Relaxed structures from a DFT study of these cases:
- a Si dangling bond (backed by three Si, a model of the Pb1 centre) with added S near the interface of SiO2 on Si(001)
- a Si dangling bond (backed by three Si, a model of the Pb1 centre) near the interface of SiO2 on Si(001)

They can include metastable forms and reference structures, such as a clean host or a free molecule. Learned potentials proposed many of the starting structures, and made any amorphous part.

A periodic cell (H5O86SSi166, net moment 1 μB), relaxed in r2SCAN:
258
Lattice="12.1738 0 0 0 12.1738 0 -0.3008 0.1299 29.8115" pbc="T T T"
O 0.946 8.308 0.023
O 5.969 6.063 0.103
Si 9.465 11.263 0.111
O 3.774 1.501 0.221
Si 2.445 8.938 0.388
Si 2.255 0.947 0.537
O 10.542 10.125 0.479
Si 4.475 5.556 0.638
Si 5.283 1.957 0.689
Si 11.915 3.91 0.739
Si 7.459 6.59 0.673
Si 11.715 7.665 0.656
Si 7.286 10.511 0.752
Si 9.57 3.292 0.898
O 9.949 0.342 0.993
Si 2.338 10.984 1.657
Si 3.515 7.345 1.819
Si 6.037 0.053 1.862
Si 10.944 9.436 1.943
Si 1.107 2.433 1.962
Si 8.417 4.957 2.047
Si 12.102 5.86 1.999
Si 7.227 8.529 1.984
Si 4.822 3.753 2.08
Si 9.673 1.402 2.217
Si 0.545 10.419 3.172
Si 4.157 11.544 3.158
Si 2.921 3.136 3.318
Si 1.771 6.639 3.264
Si 5.313 8 3.255
Si 9.069 9.093 3.341
Si 7.8 0.679 3.401
Si 6.643 4.288 3.42
Si 10.25 5.55 3.399
Si 11.58 1.786 3.467
Si 3.548 1.216 4.567
Si 1.138 8.548 4.552
Si 4.752 9.798 4.641
Si 10.876 3.678 4.71
Si 2.368 4.913 4.727
Si 5.995 6.177 4.656
Si 8.435 10.962 4.659
Si -0.045 12.107 4.727
Si 7.205 2.472 4.777
Si 9.668 7.342 4.772
Si 1.781 0.608 6.025
Si 5.337 1.828 6.021
Si 4.202 5.524 6.048
Si 11.535 7.97 6.03
Si 2.935 9.149 5.987
Si 6.598 10.367 6.014
Si 10.257 11.556 6.042
Si 9.061 3.066 6.082
Si 0.525 4.306 6.056
Si 7.806 6.74 6.065
Si 9.668 1.224 7.401
Si 1.143 2.453 7.375
Si 4.78 3.67 7.385
Si 8.427 4.901 7.415
Si -0.069 6.134 7.402
Si 3.569 7.347 7.39
Si 7.207 8.56 7.416
Si 10.876 9.756 7.42
Si 2.357 10.963 7.387
Si 5.986 12.191 7.382
Si 7.822 0.634 8.739
Si 11.492 1.854 8.747
Si 2.959 3.074 8.745
Si 6.6 4.27 8.763
Si 10.27 5.519 8.753
Si 1.755 6.722 8.759
Si 5.39 7.936 8.775
Si 9.043 9.143 8.778
Si 0.528 10.393 8.762
Si 4.172 11.569 8.753
Si -0.077 0.051 10.123
Si 3.561 1.242 10.098
Si 7.232 2.455 10.118
Si 10.895 3.689 10.111
Si 2.373 4.893 10.119
Si 5.986 6.09 10.139
Si 9.635 7.301 10.14
Si 1.12 8.547 10.099
Si 4.783 9.762 10.123
Si 8.433 10.994 10.108
Si 2.945 9.135 11.449
Si 1.744 0.657 11.488
Si 5.39 1.842 11.452
Si 9.06 3.099 11.472
Si 0.566 4.272 11.478
Si 4.168 5.492 11.527
Si 7.813 6.675 11.515
Si 11.476 7.922 11.464
Si 6.608 10.392 11.469
Si 10.256 11.623 11.463
Si 9.677 1.294 12.829
Si -0.036 6.097 12.816
Si 7.185 8.544 12.796
Si 10.828 9.763 12.775
Si 2.33 10.958 12.777
Si 5.993 12.219 12.835
Si 1.184 2.479 12.898
Si 4.805 3.633 12.856
Si 8.443 4.86 12.925
Si 3.528 7.344 12.861
Si 8.987 9.193 14.129
Si 0.496 10.32 14.097
Si 4.138 11.548 14.141
Si 7.825 0.743 14.168
Si 11.493 1.899 14.219
Si 10.354 5.507 14.193
Si 5.369 7.975 14.175
Si 3.048 3.007 14.294
Si 6.575 4.22 14.287
Si 1.733 6.692 14.259
Si 9.718 7.397 15.444
Si 8.365 11.062 15.446
Si -0.103 12.15 15.427
Si 5.971 6.158 15.498
Si 3.588 1.097 15.638
Si 10.921 3.708 15.644
Si 2.502 4.886 15.609
Si 1.046 8.542 15.568
Si 4.771 9.778 15.562
Si 7.148 2.387 15.756
Si 7.939 6.585 16.658
Si 10.276 11.437 16.731
Si 1.771 0.1 16.817
Si 2.825 9.35 16.831
Si 6.438 10.923 16.791
Si 8.887 3.548 16.895
Si 0.679 4.321 16.936
Si 11.246 8.46 16.898
Si 5.537 1.045 17.01
Si 4.301 5.566 17.027
O 8.288 5.058 17.14
O 10.729 9.956 17.267
O 2.319 10.819 17.336
O 0.4 5.782 17.603
H 4.793 4.342 17.729
H 10.032 0.151 17.899
O 7.84 7.618 17.916
O 1.257 0.764 18.212
O 1.035 3.352 18.204
O 3.059 8.418 18.174
O 6.885 10.155 18.187
O 9.232 3.097 18.434
O 11.344 7.843 18.408
Si 4.135 7.294 18.664
Si 11.71 6.342 18.847
Si 7.023 8.668 18.823
O 10.37 5.465 18.987
O 5.529 8.071 18.97
Si 1.58 2.094 19.056
Si 4.605 1.349 19.21
O 3.192 2.191 19.244
Si 9.668 4.147 19.599
O 4.329 12.022 19.807
O 3.707 6.711 20.143
O 5.614 2.143 20.202
O 0.42 6.32 20.179
O 7.829 8.797 20.213
O 8.396 4.639 20.437
O 0.786 1.978 20.462
O 10.762 3.418 20.501
H 2.134 11.006 20.588
O 6.059 5.713 20.798
O 10.583 0.866 21.116
O 7.995 1.47 21.069
H 2.412 7.93 21.113
O 8.708 11.139 21.097
Si 3.464 11.391 21.054
Si 11.529 2.191 21.184
Si 4.698 6.353 21.399
Si 6.55 2.03 21.517
Si 7.264 4.925 21.529
Si 8.123 9.694 21.527
Si 9.104 0.431 21.628
Si 0.54 6.91 21.675
O 4.213 10.099 21.678
O 1.735 7.989 21.796
O 6.731 3.517 22.131
O 11.331 7.635 22.07
O 3.348 0.352 22.206
O 5.064 7.701 22.2
O 3.995 5.242 22.335
O 6.728 9.82 22.322
O 9.209 9.038 22.506
O 5.863 1.072 22.64
O 0.76 5.624 22.634
Si 5.239 9.26 22.589
O 11.754 2.63 22.723
O 7.773 5.848 22.76
O 9.023 0.504 23.245
Si 4.337 1.133 23.212
O 3.898 2.682 23.175
O 9.962 4.572 23.201
Si 10.395 8.236 23.225
Si 3.87 4.228 23.592
Si 10.976 3.492 23.851
Si 8.949 5.654 23.856
O 9.732 7.041 24.106
Si 1.054 5.272 24.175
O 11.276 9.156 24.231
O 4.984 9.434 24.188
O 2.449 4.492 24.303
O 11.302 0.242 24.438
Si 9.839 0.911 24.57
O 4.245 0.446 24.683
O 10.056 2.504 24.736
O -0.105 4.283 24.742
O 5.04 4.506 24.685
O 1.692 12.003 24.947
O 1.084 6.643 25.011
O 4.807 7.051 25.108
O 8.378 5.117 25.259
Si 5.429 8.505 25.445
O 7.055 8.5 25.613
Si 0.216 12.165 25.593
Si 11.17 9.384 25.841
Si 3.079 12.27 25.755
O 9.075 0.389 25.869
Si 4.943 5.627 25.853
O 9.578 9.422 26.116
O -0.255 10.762 26.295
O 2.258 8.504 26.413
Si 1.105 7.37 26.45
O 0.309 1.324 26.553
O 11.861 8.143 26.64
Si 8.06 9.269 26.634
O 2.905 1.384 26.733
Si 7.744 5.097 26.736
O 6.276 5.769 26.744
O 3.281 10.986 26.709
O 3.676 5.264 26.767
O 7.446 10.754 26.847
O 4.799 8.96 26.869
O 7.453 3.584 27.193
Si 3.293 9.454 27.217
Si 8.287 12.095 27.178
Si 1.552 1.93 27.449
O 1.749 3.552 27.601
O 1.381 6.214 27.574
O 7.315 1.075 27.717
O 8.734 5.901 27.742
Si 2.471 5.012 27.804
O 8.148 8.485 28.046
Si 7.296 2.532 28.398
O 9.344 11.734 28.352
Si 8.725 7.157 28.796
O 2.927 9.303 28.783
O 1.257 1.219 28.879
H -0.153 4.281 29.144
O 5.904 2.619 29.241
O 8.571 2.81 29.347
O 3.147 5.159 29.273
O 10.246 7.429 29.345
S 5.294 11.286 29.523

A periodic cell (H5O86SSi166, charge +1), relaxed in r2SCAN:
258
Lattice="12.1738 0 0 0 12.1738 0 -0.3008 0.1299 29.8115" pbc="T T T"
O 0.963 8.314 0.001
O 5.968 6.096 0.108
Si 9.586 11.298 0.089
O 3.777 1.493 0.212
Si 2.451 8.958 0.384
Si 2.242 0.957 0.53
O 10.627 10.145 0.476
Si 4.464 5.595 0.624
Si 11.735 7.663 0.636
Si 5.242 2.057 0.68
Si 11.918 3.918 0.725
Si 7.467 6.602 0.661
Si 7.444 10.467 0.8
O 10.068 0.399 0.928
Si 9.572 3.322 0.886
Si 2.314 10.994 1.659
Si 3.508 7.366 1.818
Si 5.917 0.124 1.89
Si 10.985 9.425 1.944
Si 1.104 2.44 1.954
Si 12.112 5.861 1.986
Si 7.253 8.509 2.044
Si 4.79 3.812 2.091
Si 8.415 4.971 2.052
Si 9.727 1.415 2.177
Si 0.552 10.412 3.193
Si 4.098 11.531 3.201
Si 7.861 0.584 3.304
Si 2.906 3.137 3.324
Si 1.772 6.638 3.264
Si 5.302 7.989 3.267
Si 6.642 4.277 3.41
Si 10.263 5.542 3.393
Si 9.117 9.067 3.357
Si 11.598 1.786 3.475
Si 3.52 1.22 4.586
Si 1.142 8.536 4.563
Si 7.182 2.399 4.698
Si 10.879 3.67 4.705
Si 2.36 4.913 4.732
Si 5.996 6.161 4.664
Si 4.746 9.782 4.658
Si 8.447 10.921 4.661
Si 12.124 12.1 4.734
Si 9.687 7.313 4.788
Si 1.765 0.601 6.043
Si 5.336 1.803 6.007
Si 9.045 3.017 6.033
Si 11.543 7.957 6.043
Si 2.931 9.134 6.003
Si 6.598 10.352 6.016
Si 10.256 11.547 6.048
Si 0.52 4.298 6.062
Si 4.198 5.512 6.052
Si 7.808 6.725 6.064
Si 9.66 1.211 7.398
Si 1.135 2.447 7.384
Si 4.786 3.653 7.375
Si 8.413 4.861 7.386
Si -0.069 6.119 7.411
Si 3.568 7.332 7.4
Si 7.207 8.544 7.418
Si 10.873 9.743 7.423
Si 2.354 10.953 7.396
Si 5.986 12.176 7.383
Si 7.818 0.622 8.74
Si 11.483 1.845 8.749
Si 2.962 3.059 8.74
Si 10.258 5.489 8.737
Si 6.598 4.253 8.759
Si 1.754 6.707 8.768
Si 5.39 7.923 8.778
Si 9.04 9.13 8.78
Si 0.523 10.382 8.766
Si 4.171 11.558 8.756
Si 3.56 1.231 10.099
Si 7.229 2.443 10.119
Si 10.888 3.677 10.113
Si 2.376 4.877 10.12
Si 5.986 6.075 10.137
Si 9.626 7.277 10.129
Si 1.116 8.534 10.101
Si 4.782 9.751 10.125
Si 8.429 10.982 10.109
Si -0.084 12.214 10.123
Si 2.942 9.125 11.449
Si 1.74 0.648 11.486
Si 5.387 1.832 11.453
Si 9.055 3.088 11.474
Si 0.564 4.259 11.475
Si 4.169 5.479 11.528
Si 7.81 6.661 11.515
Si 11.469 7.903 11.457
Si 6.604 10.382 11.471
Si 10.251 11.612 11.464
Si 9.673 1.283 12.83
Si -0.038 6.085 12.814
Si 7.181 8.532 12.795
Si 10.821 9.747 12.769
Si 2.325 10.948 12.775
Si 5.989 12.21 12.836
Si 1.18 2.469 12.898
Si 4.803 3.623 12.858
Si 8.439 4.849 12.927
Si 3.526 7.333 12.86
Si 8.982 9.182 14.127
Si 0.491 10.309 14.091
Si 4.133 11.54 14.14
Si 7.821 0.735 14.168
Si 11.49 1.89 14.219
Si 10.35 5.497 14.192
Si 5.366 7.965 14.174
Si 3.044 2.998 14.293
Si 6.572 4.212 14.29
Si 1.73 6.683 14.256
Si 9.715 7.387 15.443
Si 8.361 11.052 15.442
Si -0.108 12.139 15.421
Si 5.968 6.151 15.501
Si 3.584 1.089 15.636
Si 10.918 3.7 15.645
Si 2.5 4.878 15.608
Si 1.043 8.534 15.564
Si 4.767 9.77 15.559
Si 7.145 2.377 15.758
Si 7.937 6.577 16.66
Si 10.271 11.43 16.727
Si 1.766 0.094 16.815
Si 2.821 9.343 16.827
Si 6.435 10.916 16.788
Si 8.885 3.539 16.897
Si 0.677 4.317 16.935
Si 11.243 8.454 16.895
Si 5.533 1.038 17.009
Si 4.297 5.559 17.029
O 8.283 5.049 17.137
O 10.724 9.949 17.259
O 2.314 10.812 17.33
O 0.403 5.779 17.601
H 4.788 4.333 17.727
H 10.027 0.147 17.893
O 7.841 7.612 17.917
O 1.25 0.76 18.207
O 1.03 3.347 18.201
O 3.055 8.412 18.169
O 6.885 10.149 18.182
O 9.231 3.091 18.435
O 11.343 7.839 18.404
Si 4.132 7.292 18.663
Si 11.709 6.338 18.844
Si 7.021 8.664 18.821
O 10.37 5.46 18.977
O 5.526 8.068 18.963
Si 1.576 2.089 19.052
Si 4.601 1.347 19.21
O 3.188 2.186 19.236
Si 9.667 4.146 19.598
O 4.326 12.021 19.81
O 3.704 6.717 20.144
O 5.609 2.146 20.198
O 0.413 6.322 20.18
O 7.823 8.797 20.213
O 8.394 4.644 20.431
O 0.785 1.978 20.46
O 10.76 3.423 20.505
H 2.124 11.016 20.588
O 6.056 5.721 20.795
O 10.582 0.871 21.117
O 7.992 1.476 21.061
H 2.406 7.949 21.106
O 8.706 11.144 21.093
Si 3.455 11.394 21.054
Si 11.529 2.194 21.184
Si 4.696 6.36 21.398
Si 6.548 2.036 21.511
Si 7.262 4.93 21.521
Si 8.116 9.701 21.523
Si 9.1 0.438 21.62
Si 0.536 6.925 21.67
O 4.198 10.1 21.681
O 1.728 8.006 21.787
O 6.728 3.523 22.125
O 11.325 7.648 22.067
O 3.345 0.356 22.208
O 5.063 7.705 22.205
O 3.994 5.249 22.336
O 6.719 9.832 22.316
O 9.197 9.046 22.511
O 5.862 1.08 22.637
O 0.76 5.646 22.639
Si 5.233 9.267 22.585
O 11.757 2.635 22.725
O 7.772 5.853 22.754
O 9.018 0.517 23.239
Si 4.336 1.14 23.207
O 3.895 2.688 23.178
O 9.963 4.578 23.201
Si 10.387 8.244 23.221
Si 3.868 4.235 23.589
Si 10.981 3.502 23.849
Si 8.949 5.662 23.847
O 9.729 7.049 24.106
Si 1.056 5.287 24.177
O 11.265 9.165 24.233
O 4.985 9.444 24.189
O 2.449 4.502 24.306
O 11.293 0.24 24.442
Si 9.836 0.924 24.559
O 4.245 0.456 24.683
O 10.063 2.513 24.739
O -0.104 4.299 24.743
O 5.036 4.517 24.686
O 1.099 6.656 25.022
O 1.689 12.004 24.955
O 4.8 7.065 25.12
O 8.372 5.128 25.253
Si 5.425 8.518 25.445
O 7.052 8.511 25.626
Si 0.211 12.168 25.592
Si 11.165 9.393 25.84
Si 3.079 12.284 25.751
O 9.054 0.406 25.857
Si 4.936 5.635 25.851
O 9.573 9.44 26.13
O -0.258 10.768 26.301
Si 1.097 7.38 26.46
O 2.246 8.523 26.458
O 0.302 1.331 26.552
O 11.85 8.149 26.643
Si 8.056 9.282 26.64
O 2.902 1.4 26.73
Si 7.737 5.107 26.725
O 3.291 11.012 26.725
O 3.669 5.274 26.769
O 6.267 5.771 26.751
O 4.802 8.981 26.874
O 7.437 10.765 26.878
O 7.453 3.59 27.187
Si 3.298 9.478 27.224
Si 8.291 12.107 27.17
Si 1.545 1.94 27.439
O 1.742 3.56 27.611
O 1.37 6.223 27.587
O 7.324 1.075 27.747
O 8.725 5.912 27.739
Si 2.462 5.022 27.798
O 8.145 8.508 28.064
O 9.373 11.732 28.326
Si 7.298 2.547 28.394
Si 8.731 7.169 28.785
O 2.979 9.36 28.812
O 1.254 1.223 28.873
H -0.152 4.276 29.128
O 5.905 2.638 29.246
O 8.567 2.829 29.348
O 3.147 5.17 29.27
O 10.251 7.439 29.338
S 5.462 11.41 29.715

A periodic cell (H5O86SSi166, charge +2, net moment 1 μB), relaxed in r2SCAN:
258
Lattice="12.1738 0 0 0 12.1738 0 -0.3008 0.1299 29.8115" pbc="T T T"
O 0.965 8.315 -0.002
O 5.969 6.095 0.105
Si 9.595 11.296 0.079
O 3.78 1.495 0.208
Si 2.453 8.958 0.373
Si 2.244 0.961 0.519
O 10.635 10.142 0.47
Si 4.465 5.596 0.615
Si 11.737 7.661 0.627
Si 5.245 2.062 0.669
Si 11.92 3.92 0.716
Si 7.469 6.6 0.653
Si 7.45 10.459 0.782
O 10.073 0.393 0.928
Si 9.573 3.321 0.877
Si 2.318 10.996 1.652
Si 3.511 7.367 1.813
Si 5.921 0.13 1.885
Si 1.105 2.444 1.948
Si 10.988 9.425 1.937
Si 8.418 4.97 2.045
Si 12.115 5.862 1.983
Si 7.257 8.508 2.037
Si 4.792 3.814 2.086
Si 9.729 1.416 2.168
Si 0.556 10.413 3.185
Si 4.101 11.535 3.192
Si 7.862 0.586 3.295
Si 2.909 3.139 3.316
Si 1.775 6.641 3.257
Si 5.305 7.992 3.259
Si 9.119 9.069 3.349
Si 6.645 4.278 3.403
Si 10.265 5.544 3.387
Si 11.6 1.789 3.468
Si 3.525 1.222 4.579
Si 1.147 8.539 4.558
Si 7.187 2.4 4.691
Si 10.881 3.673 4.7
Si 2.363 4.915 4.726
Si 5.999 6.163 4.656
Si 4.751 9.786 4.65
Si 8.451 10.925 4.653
Si -0.045 12.103 4.726
Si 9.69 7.316 4.781
Si 1.769 0.604 6.035
Si 5.34 1.806 6
Si 9.047 3.021 6.026
Si 4.203 5.514 6.045
Si 11.547 7.96 6.035
Si 2.937 9.138 5.995
Si 6.602 10.356 6.008
Si 10.259 11.551 6.039
Si 0.524 4.301 6.055
Si 7.812 6.728 6.056
Si 9.664 1.216 7.391
Si 1.141 2.449 7.377
Si 4.79 3.654 7.369
Si 8.417 4.865 7.379
Si -0.066 6.123 7.404
Si 3.573 7.335 7.392
Si 7.21 8.549 7.41
Si 10.878 9.748 7.414
Si 2.36 10.957 7.389
Si 5.99 12.181 7.376
Si 7.82 0.628 8.732
Si 11.487 1.85 8.741
Si 2.968 3.061 8.734
Si 10.263 5.493 8.729
Si 4.174 11.565 8.749
Si 6.605 4.257 8.752
Si 1.761 6.71 8.759
Si 5.395 7.928 8.773
Si 9.042 9.137 8.771
Si 0.525 10.388 8.757
Si -0.079 0.047 10.114
Si 3.565 1.234 10.095
Si 7.234 2.448 10.114
Si 10.895 3.68 10.105
Si 2.381 4.88 10.111
Si 5.991 6.079 10.128
Si 9.63 7.284 10.116
Si 1.123 8.539 10.087
Si 4.787 9.758 10.118
Si 8.434 10.991 10.099
Si 5.392 1.839 11.448
Si 11.473 7.911 11.445
Si 2.943 9.131 11.445
Si 1.739 0.655 11.479
Si 9.065 3.091 11.466
Si 0.573 4.263 11.467
Si 4.18 5.48 11.521
Si 7.819 6.667 11.509
Si 6.607 10.394 11.467
Si 10.251 11.625 11.455
Si 10.826 9.758 12.748
Si 9.679 1.292 12.829
Si -0.03 6.093 12.796
Si 3.535 7.335 12.845
Si 7.185 8.541 12.779
Si 2.33 10.957 12.767
Si 5.996 12.221 12.835
Si 1.186 2.474 12.894
Si 4.808 3.627 12.856
Si 8.448 4.852 12.915
Si 8.988 9.199 14.122
Si 0.483 10.322 14.09
Si 4.13 11.55 14.138
Si 7.825 0.747 14.17
Si 11.496 1.905 14.217
Si 10.366 5.501 14.189
Si 5.375 7.973 14.174
Si 3.049 3.004 14.293
Si 6.592 4.211 14.285
Si 1.738 6.682 14.252
Si 9.726 7.398 15.416
Si 8.358 11.059 15.438
Si -0.109 12.153 15.421
Si 5.979 6.149 15.479
Si 1.043 8.537 15.538
Si 4.767 9.779 15.549
Si 3.589 1.096 15.639
Si 10.936 3.715 15.649
Si 2.511 4.885 15.607
Si 7.157 2.389 15.768
Si 7.948 6.591 16.661
Si 10.268 11.445 16.73
Si 1.765 0.102 16.819
Si 2.817 9.344 16.834
Si 6.43 10.931 16.797
Si 8.905 3.557 16.908
Si 11.244 8.464 16.904
Si 5.535 1.052 17.017
Si 0.691 4.335 16.956
Si 4.316 5.569 17.021
O 8.31 5.073 17.134
O 10.734 9.961 17.247
O 2.307 10.813 17.323
O 0.423 5.795 17.625
H 4.802 4.334 17.707
H 10.022 0.152 17.901
O 7.836 7.638 17.895
O 1.252 0.765 18.21
O 1.036 3.35 18.207
O 3.049 8.407 18.16
O 6.882 10.165 18.184
O 9.261 3.119 18.441
O 11.348 7.853 18.404
Si 4.131 7.287 18.664
Si 7.014 8.676 18.821
Si 11.742 6.364 18.877
O 5.519 8.083 18.946
O 10.409 5.48 19.027
Si 1.578 2.091 19.064
Si 4.605 1.352 19.221
O 3.19 2.186 19.239
Si 9.684 4.163 19.624
O 4.33 12.018 19.803
O 3.715 6.657 20.102
O 5.613 2.147 20.205
O 0.475 6.411 20.191
O 7.829 8.794 20.203
O 8.395 4.657 20.429
O 0.786 1.975 20.468
O 10.767 3.422 20.526
H 2.127 11.027 20.588
O 6.047 5.71 20.805
O 10.585 0.863 21.111
O 7.995 1.467 21.053
O 8.712 11.135 21.084
Si 3.465 11.401 21.054
Si 11.531 2.186 21.198
Si 4.67 6.348 21.387
Si 6.558 2.036 21.518
Si 7.261 4.935 21.526
H 2.044 8.617 21.465
Si 8.111 9.697 21.518
Si 9.102 0.429 21.615
Si 0.564 6.926 21.719
O 4.161 10.081 21.679
O 11.352 7.696 22.038
O 1.854 7.852 22.013
O 6.748 3.519 22.13
O 3.354 0.359 22.203
O 5.06 7.698 22.179
O 3.976 5.241 22.333
O 6.7 9.838 22.282
O 9.184 9.034 22.509
O 5.868 1.079 22.64
Si 5.224 9.252 22.571
O 11.757 2.616 22.74
O 0.713 5.619 22.654
O 7.781 5.859 22.753
O 9.015 0.504 23.231
Si 4.343 1.142 23.212
O 3.894 2.685 23.177
O 9.96 4.559 23.198
Si 10.396 8.251 23.207
Si 3.856 4.232 23.589
Si 8.961 5.659 23.84
Si 10.973 3.486 23.86
O 9.766 7.035 24.081
Si 1.039 5.267 24.191
O 11.263 9.175 24.226
O 4.986 9.436 24.173
O 2.435 4.488 24.306
O 11.287 0.233 24.439
Si 9.827 0.91 24.556
O 4.245 0.449 24.682
O 10.046 2.499 24.742
O 5.027 4.512 24.684
O -0.117 4.278 24.762
O 1.686 12.003 24.948
O 1.086 6.64 25.027
O 4.803 7.061 25.112
O 8.384 5.139 25.25
Si 5.425 8.515 25.434
O 7.052 8.511 25.618
Si 0.208 12.166 25.589
Si 3.074 12.282 25.747
O 9.041 0.388 25.847
Si 4.935 5.633 25.846
Si 11.162 9.395 25.835
O 9.569 9.44 26.123
O -0.26 10.768 26.301
O 0.299 1.331 26.546
Si 1.09 7.377 26.458
O 2.24 8.519 26.45
O 11.844 8.149 26.637
Si 8.054 9.278 26.636
O 2.899 1.401 26.724
Si 7.74 5.104 26.717
O 6.268 5.764 26.745
O 3.284 11.011 26.723
O 3.667 5.282 26.767
O 4.798 8.982 26.86
O 7.431 10.757 26.89
O 7.46 3.583 27.173
Si 3.294 9.474 27.212
Si 8.287 12.1 27.167
Si 1.542 1.943 27.43
O 1.74 3.563 27.606
O 1.367 6.227 27.592
O 7.324 1.07 27.749
O 8.725 5.902 27.741
Si 2.46 5.025 27.794
O 8.146 8.5 28.059
O 9.378 11.733 28.319
Si 7.301 2.546 28.383
Si 8.734 7.163 28.777
O 2.982 9.356 28.804
O 1.252 1.229 28.867
H -0.147 4.281 29.121
O 5.909 2.643 29.238
O 8.568 2.83 29.341
O 3.145 5.169 29.268
O 10.252 7.434 29.335
S 5.468 11.414 29.714
